Relaxed crystal structures

In2SeS2 (I41md), relaxed in HSEsol:
{"group": "I4_1md", "cell": {"a": 7.32, "c": 11.328}, "sites": [["In", "8b", 0, 0.2335, 0], ["Se", "4a", 0, 0, 0.611], ["S", "8b", 0, 0.2534, 0.2165]]}

In16SnSe7S16 (Cmm2), relaxed in HSEsol:
{"group": "Cmm2", "cell": {"a": 14.694, "b": 14.508, "c": 11.238}, "sites": [["Sn", "2a", 0, 0, 0.5309], ["In", "4e", 0, 0.1149, -0.0191], ["In", "4e", 0, 0.383, 0.0091], ["In", "8f", 0.1168, 0.2388, 0.2464], ["In", "8f", 0.2724, 0.134, 0.5029], ["In", "4d", 0.1332, 0, 0.7203], ["In", "4d", 0.3672, 0, 0.7631], ["Se", "2b", 0, 0.5, 0.622], ["Se", "4e", 0, 0.2576, 0.8556], ["Se", "4c", 0.25, 0.25, 0.108], ["Se", "4d", 0.2892, 0, 0.3634], ["S", "4e", 0, 0.1183, 0.2014], ["S", "4e", 0, 0.365, 0.2262], ["S", "8f", 0.1286, 0.2272, 0.4647], ["S", "8f", 0.2563, 0.1256, 0.7183], ["S", "4d", 0.1236, 0, 0.944], ["S", "4d", 0.376, 0, 0.9809]]}

PbIn15Se8S16 (Pm), relaxed in HSEsol:
{"group": "Pm", "cell": {"a": 14.755, "b": 14.626, "c": 11.297, "beta": 90.37}, "sites": [["Pb", "1a", 0.1091, 0, 0.7183], ["Pb", "1b", 0.6331, 0.5, 0.7489], ["In", "1a", 0.3507, 0, 0.7589], ["In", "1a", 0.6108, 0, 0.7302], ["In", "1a", 0.8316, 0, 0.7638], ["In", "1b", 0.1316, 0.5, 0.747], ["In", "1b", 0.3612, 0.5, 0.7545], ["In", "1b", 0.869, 0.5, 0.7504], ["In", "2c", -0.0002, 0.1154, -0.0035], ["In", "2c", 0.0002, 0.3827, -0.0002], ["In", "2c", 0.4949, 0.1163, -0.0027], ["In", "2c", 0.4965, 0.3807, 0.0041], ["In", "2c", 0.1198, 0.2485, 0.2479], ["In", "2c", 0.3877, 0.2501, 0.2523], ["In", "2c", 0.6214, 0.2459, 0.252], ["In", "2c", 0.886, 0.2501, 0.2499], ["In", "2c", 0.2601, 0.1334, 0.504], ["In", "2c", 0.2523, 0.3653, 0.4985], ["In", "2c", 0.7693, 0.1196, 0.5055], ["In", "2c", 0.7497, 0.3618, 0.4933], ["Se", "1a", 0.913, 0, 0.5679], ["Se", "1a", 0.4721, 0, 0.6036], ["Se", "1a", 0.2526, 0, 0.3646], ["Se", "1a", 0.7031, 0, 0.368], ["Se", "1b", -0.002, 0.5, 0.6085], ["Se", "1b", 0.4949, 0.5, 0.6111], ["Se", "1b", 0.2591, 0.5, 0.3619], ["Se", "1b", 0.7505, 0.5, 0.3619], ["Se", "2c", -0.0052, 0.2506, 0.859], ["Se", "2c", 0.4927, 0.252, 0.8597], ["Se", "2c", 0.2542, 0.2525, 0.113], ["Se", "2c", 0.7525, 0.2548, 0.1115], ["S", "2c", 0.002, 0.1271, 0.214], ["S", "2c", 0.0036, 0.3728, 0.216], ["S", "2c", 0.5017, 0.1267, 0.2143], ["S", "2c", 0.505, 0.3728, 0.2188], ["S", "2c", 0.1327, 0.2474, 0.4644], ["S", "2c", 0.3788, 0.2527, 0.4694], ["S", "2c", 0.6336, 0.2443, 0.4661], ["S", "2c", 0.8772, 0.2512, 0.4673], ["S", "2c", 0.2432, 0.1274, 0.7183], ["S", "2c", 0.2484, 0.3764, 0.7163], ["S", "2c", 0.7231, 0.1275, 0.719], ["S", "2c", 0.7505, 0.3764, 0.7155], ["S", "1a", 0.1198, 0, 0.9571], ["S", "1a", 0.3702, 0, 0.9742], ["S", "1a", 0.6131, 0, 0.9516], ["S", "1a", 0.8737, 0, 0.9723], ["S", "1b", 0.1219, 0.5, 0.9637], ["S", "1b", 0.3768, 0.5, 0.9698], ["S", "1b", 0.6216, 0.5, 0.9683], ["S", "1b", 0.8771, 0.5, 0.9664]]}

BiIn15Se8S16 (Cm), relaxed in HSEsol:
{"group": "Cm", "cell": {"a": 14.627, "b": 14.61, "c": 11.467, "beta": 90.79}, "sites": [["Bi", "2a", 0.1265, 0, 0.7633], ["In", "2a", 0.3695, 0, 0.7427], ["In", "2a", 0.6357, 0, 0.7542], ["In", "2a", 0.8695, 0, 0.7402], ["In", "4b", 0.0036, 0.1145, 0.014], ["In", "4b", 0, 0.3828, 0], ["In", "4b", 0.0983, 0.2511, 0.2597], ["In", "4b", 0.3657, 0.2462, 0.2453], ["In", "4b", 0.2355, 0.1327, 0.4953], ["In", "4b", 0.2432, 0.3666, 0.5009], ["Se", "2a", 0.9937, 0, 0.5914], ["Se", "2a", 0.5037, 0, 0.6112], ["Se", "2a", 0.2256, 0, 0.3579], ["Se", "2a", 0.7376, 0, 0.3636], ["Se", "4b", 0.004, 0.245, 0.8702], ["Se", "4b", 0.2265, 0.2474, 0.1162], ["S", "4b", -0.0194, 0.1284, 0.2251], ["S", "4b", -0.0151, 0.3757, 0.2134], ["S", "4b", 0.1145, 0.2532, 0.4727], ["S", "4b", 0.361, 0.2455, 0.4604], ["S", "4b", 0.2507, 0.1234, 0.7097], ["S", "4b", 0.2507, 0.3763, 0.7149], ["S", "2a", 0.1284, 0, 1.0135], ["S", "2a", 0.3771, 0, 0.9562], ["S", "2a", 0.6234, 0, 0.9684], ["S", "2a", 0.8823, 0, 0.9544]]}

In16SnSe8S15 (Cm), relaxed in HSEsol:
{"group": "Cm", "cell": {"a": 14.367, "b": 14.843, "c": 11.23, "beta": 89.77}, "sites": [["Sn", "2a", 0.1895, 0, 1.0368], ["In", "2a", 0.14, 0, 0.7737], ["In", "2a", 0.3728, 0, 0.7291], ["In", "2a", 0.6423, 0, 0.7599], ["In", "2a", 0.8819, 0, 0.7545], ["In", "4b", 0.0414, 0.1273, -0.0183], ["In", "4b", -0.0072, 0.381, 0.004], ["In", "4b", 0.1145, 0.2623, 0.2551], ["In", "4b", 0.382, 0.2639, 0.2444], ["In", "4b", 0.247, 0.1341, 0.4939], ["In", "4b", 0.2522, 0.3667, 0.5122], ["Se", "2a", 0.0163, 0, 0.6125], ["Se", "2a", 0.5169, 0, 0.605], ["Se", "2a", 0.2493, 0, 0.3564], ["Se", "2a", 0.7492, 0, 0.3743], ["Se", "4b", -0.0064, 0.2594, 0.8528], ["Se", "4b", 0.2456, 0.2738, 0.1074], ["S", "4b", 0.0131, 0.1314, 0.2047], ["S", "4b", -0.0152, 0.3739, 0.2198], ["S", "4b", 0.1246, 0.2541, 0.4726], ["S", "4b", 0.3733, 0.2513, 0.4622], ["S", "4b", 0.2583, 0.1234, 0.7104], ["S", "4b", 0.2608, 0.378, 0.7304], ["S", "2a", 0.3655, 0, 0.9553], ["S", "2a", 0.6141, 0, 0.9757], ["S", "2a", 0.9218, 0, 0.9665]]}

In16Se7S16F (Pm), relaxed in HSEsol:
{"group": "Pm", "cell": {"a": 14.326, "b": 14.576, "c": 11.445, "beta": 90.23}, "sites": [["F", "1a", 0.8771, 0, 0.541], ["F", "1b", 0.5023, 0.5, 0.7162], ["In", "1a", 0.0966, 0, 0.7464], ["In", "1a", 0.3502, 0, 0.7556], ["In", "1a", 0.6437, 0, 0.7505], ["In", "1a", 0.8921, 0, 0.7324], ["In", "1b", 0.135, 0.5, 0.7463], ["In", "1b", 0.3629, 0.5, 0.7757], ["In", "1b", 0.6426, 0.5, 0.7758], ["In", "1b", 0.8689, 0.5, 0.7448], ["In", "2c", -0.0021, 0.1136, 0.0022], ["In", "2c", 0.001, 0.3822, -0.0024], ["In", "2c", 0.4996, 0.1152, -0.0018], ["In", "2c", 0.5018, 0.3806, 0.018], ["In", "2c", 0.1163, 0.2526, 0.2486], ["In", "2c", 0.383, 0.244, 0.2541], ["In", "2c", 0.6181, 0.243, 0.2587], ["In", "2c", 0.8818, 0.2517, 0.2477], ["In", "2c", 0.2418, 0.1313, 0.5022], ["In", "2c", 0.2577, 0.3652, 0.498], ["In", "2c", 0.7656, 0.12, 0.5001], ["In", "2c", 0.7474, 0.3617, 0.4994], ["Se", "1a", 0.4944, 0, 0.6284], ["Se", "1a", 0.2366, 0, 0.361], ["Se", "1a", 0.708, 0, 0.3601], ["Se", "1b", 0.0021, 0.5, 0.6043], ["Se", "1b", 0.2674, 0.5, 0.3634], ["Se", "1b", 0.7502, 0.5, 0.3687], ["Se", "2c", 0.0013, 0.2481, 0.863], ["Se", "2c", 0.4992, 0.2551, 0.8695], ["Se", "2c", 0.2512, 0.2526, 0.111], ["Se", "2c", 0.7458, 0.2538, 0.1108], ["S", "2c", -0.0004, 0.1274, 0.2169], ["S", "2c", -0.0009, 0.3773, 0.2116], ["S", "2c", 0.4997, 0.1215, 0.2136], ["S", "2c", 0.5004, 0.371, 0.23], ["S", "2c", 0.1248, 0.2574, 0.4634], ["S", "2c", 0.3754, 0.2409, 0.469], ["S", "2c", 0.6286, 0.2416, 0.4709], ["S", "2c", 0.8777, 0.2497, 0.4625], ["S", "2c", 0.2272, 0.1202, 0.7138], ["S", "2c", 0.258, 0.3755, 0.7145], ["S", "2c", 0.7635, 0.1229, 0.7151], ["S", "2c", 0.7469, 0.3749, 0.7164], ["S", "1a", 0.1252, 0, 0.9652], ["S", "1a", 0.371, 0, 0.9694], ["S", "1a", 0.6262, 0, 0.9658], ["S", "1a", 0.8732, 0, 0.9599], ["S", "1b", 0.1267, 0.5, 0.9597], ["S", "1b", 0.3761, 0.5, 0.9853], ["S", "1b", 0.6269, 0.5, 0.9855], ["S", "1b", 0.876, 0.5, 0.9584]]}

PbIn16Se7S16 (Cmm2), relaxed in HSEsol:
{"group": "Cmm2", "cell": {"a": 14.709, "b": 14.506, "c": 11.219}, "sites": [["Pb", "2a", 0, 0, 0.5193], ["In", "4e", 0, 0.1146, -0.0207], ["In", "4e", 0, 0.383, 0.0096], ["In", "8f", 0.117, 0.2386, 0.2459], ["In", "8f", 0.2739, 0.1342, 0.5037], ["In", "4d", 0.1335, 0, 0.7174], ["In", "4d", 0.3674, 0, 0.7639], ["Se", "2b", 0, 0.5, 0.6222], ["Se", "4e", 0, 0.2581, 0.8553], ["Se", "4c", 0.25, 0.25, 0.1072], ["Se", "4d", 0.2898, 0, 0.3638], ["S", "4e", 0, 0.1182, 0.2007], ["S", "4e", 0, 0.3646, 0.2271], ["S", "8f", 0.1291, 0.2257, 0.4643], ["S", "8f", 0.2573, 0.1259, 0.7191], ["S", "4d", 0.1235, 0, 0.9423], ["S", "4d", 0.3761, 0, 0.9821]]}

TlIn16Se7S16 (Pmm2), relaxed in HSEsol:
{"group": "Pmm2", "cell": {"a": 14.397, "b": 14.634, "c": 11.395}, "sites": [["Tl", "1a", 0, 0, 0.4965], ["Tl", "1d", 0.5, 0.5, 0.4086], ["In", "2e", 0.1207, 0, 0.7225], ["In", "2e", 0.364, 0, 0.7534], ["In", "2f", 0.1452, 0.5, 0.7575], ["In", "2f", 0.3954, 0.5, 0.743], ["In", "2g", 0, 0.1125, 0.9897], ["In", "2g", 0, 0.3835, 0.001], ["In", "2h", 0.5, 0.1153, -0.0018], ["In", "2h", 0.5, 0.3848, 0.9979], ["In", "4i", 0.1169, 0.2465, 0.2475], ["In", "4i", 0.381, 0.2438, 0.2484], ["In", "4i", 0.2586, 0.1311, 0.5081], ["In", "4i", 0.2504, 0.3644, 0.4997], ["Se", "1b", 0, 0.5, 0.6298], ["Se", "1c", 0.5, 0, 0.6151], ["Se", "2e", 0.2627, 0, 0.3653], ["Se", "2f", 0.265, 0.5, 0.3633], ["Se", "2g", 0, 0.2528, 0.8609], ["Se", "2h", 0.5, 0.2504, 0.8627], ["Se", "4i", 0.2501, 0.2505, 0.1063], ["S", "2g", 0, 0.1239, 0.2096], ["S", "2g", 0, 0.372, 0.217], ["S", "2h", 0.5, 0.1232, 0.2145], ["S", "2h", 0.5, 0.3692, 0.213], ["S", "4i", 0.129, 0.2458, 0.4638], ["S", "4i", 0.3789, 0.2524, 0.4625], ["S", "4i", 0.2549, 0.128, 0.7196], ["S", "4i", 0.2678, 0.3801, 0.7126], ["S", "2e", 0.126, 0, 0.9524], ["S", "2e", 0.3741, 0, 0.9693], ["S", "2f", 0.127, 0.5, 0.9717], ["S", "2f", 0.3748, 0.5, 0.9622]]}

TlIn16Se7S16 (Pmm2), no spin, relaxed in HSEsol:
{"group": "Pmm2", "cell": {"a": 14.397, "b": 14.634, "c": 11.395}, "sites": [["Tl", "1a", 0, 0, 0], ["Tl", "1d", 0.5, 0.5, 0.0879], ["In", "2e", 0.1046, 0, 0.3344], ["In", "2e", 0.3548, 0, 0.3489], ["In", "2f", 0.1361, 0.5, 0.3449], ["In", "2f", 0.3793, 0.5, 0.3139], ["In", "2g", 0, 0.1152, 0.5893], ["In", "2g", 0, 0.3847, 0.5896], ["In", "2h", 0.5, 0.1165, 0.5924], ["In", "2h", 0.5, 0.3875, 0.5811], ["In", "4i", 0.119, 0.2562, 0.8399], ["In", "4i", 0.2414, 0.3689, 0.0995], ["In", "4i", 0.2495, 0.1356, 0.0912], ["In", "4i", 0.3831, 0.2535, 0.8389], ["Se", "1b", 0, 0.5, 0.2066], ["Se", "1c", 0.5, 0, 0.2212], ["Se", "2e", 0.235, 0, 0.9547], ["Se", "2f", 0.2373, 0.5, 0.9568], ["Se", "2g", 0, 0.2496, 0.4541], ["Se", "2h", 0.5, 0.2472, 0.4524], ["Se", "4i", 0.2499, 0.2495, 0.6978], ["S", "2e", 0.1252, 0, 0.5536], ["S", "2e", 0.373, 0, 0.5631], ["S", "2f", 0.1259, 0.5, 0.5608], ["S", "2f", 0.374, 0.5, 0.5438], ["S", "2g", 0, 0.1308, 0.8045], ["S", "2g", 0, 0.3768, 0.8059], ["S", "2h", 0.5, 0.128, 0.8084], ["S", "2h", 0.5, 0.3761, 0.801], ["S", "4i", 0.1211, 0.2476, 0.0539], ["S", "4i", 0.2321, 0.1199, 0.304], ["S", "4i", 0.2451, 0.372, 0.3111], ["S", "4i", 0.371, 0.2542, 0.0552]]}

Tl2In32Se15S31 (Pm), relaxed in HSE06:
{"group": "Pm", "cell": {"a": 14.936, "b": 14.802, "c": 11.352, "beta": 88.85}, "sites": [["Tl", "1a", 0.0065, 0, 0.493], ["Tl", "1b", 0.709, 0.5, 0.1395], ["In", "1a", 0.1278, 0, 0.7197], ["In", "1a", 0.3677, 0, 0.7535], ["In", "1a", 0.6364, 0, 0.7559], ["In", "1a", 0.8773, 0, 0.719], ["In", "1b", 0.1274, 0.5, 0.7512], ["In", "1b", 0.36, 0.5, 0.7409], ["In", "1b", 0.6193, 0.5, 0.79], ["In", "1b", 0.8579, 0.5, 0.7628], ["In", "2c", -0.0017, 0.1119, 0.9881], ["In", "2c", 0.0045, 0.3813, 0.0081], ["In", "2c", 0.5016, 0.1168, -0.0012], ["In", "2c", 0.4989, 0.3886, -0.0197], ["In", "2c", 0.1195, 0.2423, 0.248], ["In", "2c", 0.3846, 0.2589, 0.2429], ["In", "2c", 0.6165, 0.2555, 0.2503], ["In", "2c", 0.8873, 0.2514, 0.2585], ["In", "2c", 0.2677, 0.1328, 0.5041], ["In", "2c", 0.241, 0.3656, 0.4966], ["In", "2c", 0.7359, 0.1308, 0.5061], ["In", "2c", 0.7473, 0.3613, 0.5228], ["Se", "1a", 0.505, 0, 0.6184], ["Se", "1a", 0.2748, 0, 0.3633], ["Se", "1a", 0.7352, 0, 0.3627], ["Se", "1b", -0.0085, 0.5, 0.6221], ["Se", "1b", 0.5042, 0.5, 0.6227], ["Se", "1b", 0.2289, 0.5, 0.3605], ["Se", "1b", 0.7826, 0.5, 0.3967], ["Se", "2c", -0.0016, 0.2542, 0.8628], ["Se", "2c", 0.5041, 0.2487, 0.8545], ["Se", "2c", 0.2531, 0.2522, 0.1074], ["Se", "2c", 0.7558, 0.2726, 0.1208], ["S", "2c", -0.0019, 0.1277, 0.2101], ["S", "2c", 0.0064, 0.3705, 0.2254], ["S", "2c", 0.5013, 0.1355, 0.2163], ["S", "2c", 0.5055, 0.3797, 0.1987], ["S", "2c", 0.1328, 0.2365, 0.4648], ["S", "2c", 0.3743, 0.2636, 0.4593], ["S", "2c", 0.6223, 0.2565, 0.4681], ["S", "2c", 0.8656, 0.2425, 0.4744], ["S", "2c", 0.2617, 0.1261, 0.7184], ["S", "2c", 0.2434, 0.3779, 0.7137], ["S", "2c", 0.743, 0.1259, 0.7196], ["S", "2c", 0.7409, 0.3787, 0.7398], ["S", "1a", 0.1217, 0, 0.9541], ["S", "1a", 0.3807, 0, 0.9725], ["S", "1a", 0.6233, 0, 0.9741], ["S", "1a", 0.8761, 0, 0.9545], ["S", "1b", 0.1226, 0.5, 0.9695], ["S", "1b", 0.3723, 0.5, 0.961], ["S", "1b", 0.8816, 0.5, 0.98]]}

PbIn16Se7S16 (Cm), relaxed in HSEsol:
{"group": "Cm", "cell": {"a": 14.666, "b": 14.666, "c": 11.286, "beta": 90.24}, "sites": [["Pb", "2a", 0.1157, 0, 0.7097], ["In", "2a", 0.9811, 0, 0.4134], ["In", "2a", 0.8786, 0, 0.727], ["In", "2a", 0.3612, 0, 0.761], ["In", "2a", 0.6328, 0, 0.7492], ["In", "4b", -0.0095, 0.1121, 0.9866], ["In", "4b", 0, 0.384, 0.0003], ["In", "4b", 0.1237, 0.2452, 0.2443], ["In", "4b", 0.8881, 0.2519, 0.2496], ["In", "4b", 0.2672, 0.1343, 0.5065], ["In", "4b", 0.7479, 0.135, 0.5049], ["Se", "2a", 0.493, 0, 0.6183], ["Se", "2a", 0.2585, 0, 0.3676], ["Se", "2a", 0.7678, 0, 0.3651], ["Se", "4b", -0.0068, 0.2525, 0.8594], ["Se", "4b", 0.257, 0.2431, 0.107], ["S", "4b", 0.0018, 0.126, 0.2085], ["S", "4b", 0.0084, 0.3701, 0.2181], ["S", "4b", 0.1346, 0.2417, 0.4608], ["S", "4b", 0.8811, 0.2417, 0.4666], ["S", "4b", 0.2536, 0.1275, 0.7202], ["S", "4b", 0.7439, 0.1248, 0.7177], ["S", "2a", 0.1155, 0, 0.9461], ["S", "2a", 0.8661, 0, 0.9642], ["S", "2a", 0.3752, 0, 0.978], ["S", "2a", 0.6224, 0, 0.9675]]}

PbIn16Se7S16 (P1), relaxed in HSEsol:
{"group": "P1", "cell": {"a": 10.236, "b": 10.199, "c": 11.534, "alpha": 90.6, "beta": 91.01, "gamma": 86.81}, "sites": [["Pb", "1a", 0.4256, 0.8144, 0.491], ["In", "1a", -0.0066, 0.9981, 0.411], ["In", "1a", 0.1058, 0.8989, 0.7374], ["In", "1a", 0.8939, 0.0996, 0.7418], ["In", "1a", 0.3451, 0.6491, 0.765], ["In", "1a", 0.6479, 0.3582, 0.7583], ["In", "1a", 0.115, 0.1154, 1.0005], ["In", "1a", 0.896, 0.8765, 0.9915], ["In", "1a", 0.3891, 0.3832, 0.006], ["In", "1a", 0.6125, 0.6233, 0.0031], ["In", "1a", 0.379, 0.1289, 0.2498], ["In", "1a", 0.8629, 0.6222, 0.2547], ["In", "1a", 0.6577, 0.8895, 0.2459], ["In", "1a", 0.1385, 0.369, 0.2535], ["In", "1a", 0.0963, 0.6128, 0.5096], ["In", "1a", 0.6183, 0.1197, 0.4977], ["In", "1a", 0.8832, 0.3693, 0.4982], ["Se", "1a", 0.4923, 0.504, 0.6346], ["Se", "1a", 0.1835, 0.7721, 0.3724], ["Se", "1a", 0.7301, 0.2659, 0.3583], ["Se", "1a", 0.2486, 0.253, 0.8729], ["Se", "1a", 0.7488, 0.7441, 0.8652], ["Se", "1a", 0.5183, 0.0137, 0.1006], ["Se", "1a", -0.0129, 0.4825, 0.1109], ["S", "1a", 0.1353, 0.1238, 0.2145], ["S", "1a", 0.8965, 0.8607, 0.2046], ["S", "1a", 0.3781, 0.3732, 0.2205], ["S", "1a", 0.6225, 0.6466, 0.2157], ["S", "1a", 0.3844, 0.0857, 0.4567], ["S", "1a", 0.8555, 0.6111, 0.4672], ["S", "1a", 0.7053, 0.8974, 0.4526], ["S", "1a", 0.1274, 0.37, 0.4665], ["S", "1a", 0.3475, 0.8843, 0.7075], ["S", "1a", 0.1019, 0.6479, 0.7196], ["S", "1a", 0.8897, 0.3473, 0.7102], ["S", "1a", 0.6467, 0.1165, 0.7101], ["S", "1a", 0.1344, 0.8749, 0.9552], ["S", "1a", 0.8739, 0.1206, 0.9601], ["S", "1a", 0.3686, 0.6278, 0.9763], ["S", "1a", 0.6317, 0.3773, 0.9712]]}

PbIn16Se7S16 (C2), relaxed in HSE06:
{"group": "C2", "cell": {"a": 23.698, "b": 11.397, "c": 10.519, "beta": 117.24}, "sites": [["Pb", "2a", 0, 0.5322, 0], ["In", "4c", 0.0606, 0.9867, 0.1682], ["In", "4c", 0.3026, 0.0045, 0.9345], ["In", "4c", 0.5648, -0.0015, 0.666], ["In", "4c", 0.8035, 0.0055, 0.4254], ["In", "4c", 0.0648, 0.7263, 0.9264], ["In", "4c", 0.3199, 0.7528, 0.6915], ["In", "4c", 0.5638, 0.7424, 0.4236], ["In", "4c", 0.8179, 0.7542, 0.1911], ["Se", "2b", 0, 0.1083, 0.5], ["Se", "4c", 0.2506, 0.6171, 0.7489], ["Se", "4c", 0.1341, 0.3623, 0.8659], ["Se", "4c", 0.3635, 0.3619, 0.625], ["S", "4c", 0.0626, 0.206, 0.1852], ["S", "4c", 0.3121, 0.2193, 0.949], ["S", "4c", 0.5652, 0.2134, 0.6801], ["S", "4c", 0.8159, 0.2211, 0.4487], ["S", "4c", 0.057, 0.9492, 0.9287], ["S", "4c", 0.3163, 0.9699, 0.7096], ["S", "4c", 0.5532, 0.9596, 0.4178], ["S", "4c", 0.815, 0.971, 0.2006]]}

PbIn16Se7S16 (C2), relaxed in HSE06:
{"group": "C2", "cell": {"a": 43.548, "b": 11.371, "c": 10.528, "beta": 104.78}, "sites": [["Pb", "4c", 0.3843, 0.5322, 0.9198], ["In", "4c", 0.0237, 0.0084, 0.1605], ["In", "4c", 0.1573, -0.0002, 0.7552], ["In", "4c", 0.2772, 0.0008, 0.3959], ["In", "4c", 0.4038, 0.9857, 0.016], ["In", "4c", 0.5284, 0.0074, 0.6483], ["In", "4c", 0.655, 0.9817, 0.2644], ["In", "4c", 0.7779, -0.0003, 0.9058], ["In", "4c", 0.9084, 0.0002, 0.5111], ["In", "4c", 0.0357, 0.7496, 0.9123], ["In", "4c", 0.1567, 0.7395, 0.5177], ["In", "4c", 0.2833, 0.751, 0.1536], ["In", "4c", 0.4104, 0.7254, 0.7845], ["In", "4c", 0.5336, 0.7603, 0.4038], ["In", "4c", 0.6549, 0.7256, 0.0065], ["In", "4c", 0.7848, 0.7477, 0.6542], ["In", "4c", 0.9067, 0.7467, 0.2642], ["Se", "2a", 0, 0.6144, 0], ["Se", "2b", 0, 0.1218, 0.5], ["Se", "4c", 0.1243, 0.6084, 0.6278], ["Se", "4c", 0.2488, 0.6129, 0.2463], ["Se", "4c", 0.06, 0.3605, 0.8101], ["Se", "4c", 0.192, 0.3569, 0.4366], ["Se", "4c", 0.3105, 0.3605, 0.0753], ["Se", "4c", 0.4456, 0.3653, 0.6705], ["S", "4c", 0.0278, 0.223, 0.1635], ["S", "4c", 0.1582, 0.2152, 0.7636], ["S", "4c", 0.2831, 0.2172, 0.4138], ["S", "4c", 0.4056, 0.2053, 0.027], ["S", "4c", 0.5333, 0.224, 0.6704], ["S", "4c", 0.6563, 0.2016, 0.281], ["S", "4c", 0.7836, 0.2143, 0.9178], ["S", "4c", 0.9079, 0.2146, 0.5348], ["S", "4c", 0.0352, 0.9676, 0.9362], ["S", "4c", 0.1505, 0.9568, 0.5141], ["S", "4c", 0.2812, 0.9681, 0.1625], ["S", "4c", 0.4043, 0.9482, 0.7805], ["S", "4c", 0.5312, 0.9774, 0.4132], ["S", "4c", 0.6549, 0.9489, 0.0273], ["S", "4c", 0.7826, 0.965, 0.6718], ["S", "4c", 0.9021, 0.9648, 0.2668]]}

PbIn16Se7S16 (C2), relaxed in HSEsol:
{"group": "C2", "cell": {"a": 42.808, "b": 11.191, "c": 10.347, "beta": 104.66}, "sites": [["Pb", "4c", 0.3851, 0.525, 0.9215], ["In", "4c", 0.0226, 0.0116, 0.1638], ["In", "4c", 0.1577, -0.0001, 0.7524], ["In", "4c", 0.2768, 0.0013, 0.3955], ["In", "4c", 0.4043, 0.9841, 0.0154], ["In", "4c", 0.5279, 0.0109, 0.6501], ["In", "4c", 0.6555, 0.9782, 0.2642], ["In", "4c", 0.778, -0.0007, 0.9084], ["In", "4c", 0.9094, -0.0003, 0.5099], ["In", "4c", 0.0362, 0.7517, 0.9157], ["In", "4c", 0.1566, 0.7376, 0.5171], ["In", "4c", 0.2836, 0.7528, 0.1527], ["In", "4c", 0.4106, 0.7227, 0.7863], ["In", "4c", 0.5341, 0.7643, 0.4057], ["In", "4c", 0.6536, 0.7224, 0.0038], ["In", "4c", 0.7846, 0.7465, 0.6557], ["In", "4c", 0.9061, 0.7467, 0.262], ["Se", "2a", 0, 0.6126, 0], ["Se", "2b", 0, 0.122, 0.5], ["Se", "4c", 0.1245, 0.604, 0.6292], ["Se", "4c", 0.2492, 0.6095, 0.2443], ["Se", "4c", 0.0587, 0.3582, 0.8104], ["Se", "4c", 0.1931, 0.3528, 0.4373], ["Se", "4c", 0.3096, 0.3567, 0.0805], ["Se", "4c", 0.4481, 0.364, 0.6658], ["S", "4c", 0.0271, 0.2276, 0.1622], ["S", "4c", 0.1575, 0.217, 0.7596], ["S", "4c", 0.2826, 0.2193, 0.4124], ["S", "4c", 0.4048, 0.2055, 0.0226], ["S", "4c", 0.5332, 0.2289, 0.6708], ["S", "4c", 0.6561, 0.1997, 0.2782], ["S", "4c", 0.7843, 0.2154, 0.9156], ["S", "4c", 0.9073, 0.2156, 0.5334], ["S", "4c", 0.0366, 0.9714, 0.9413], ["S", "4c", 0.1497, 0.9563, 0.5086], ["S", "4c", 0.2817, 0.9714, 0.1607], ["S", "4c", 0.4043, 0.9469, 0.7773], ["S", "4c", 0.5322, 0.983, 0.4142], ["S", "4c", 0.6549, 0.9473, 0.024], ["S", "4c", 0.7836, 0.9655, 0.6733], ["S", "4c", 0.902, 0.9665, 0.2619]]}
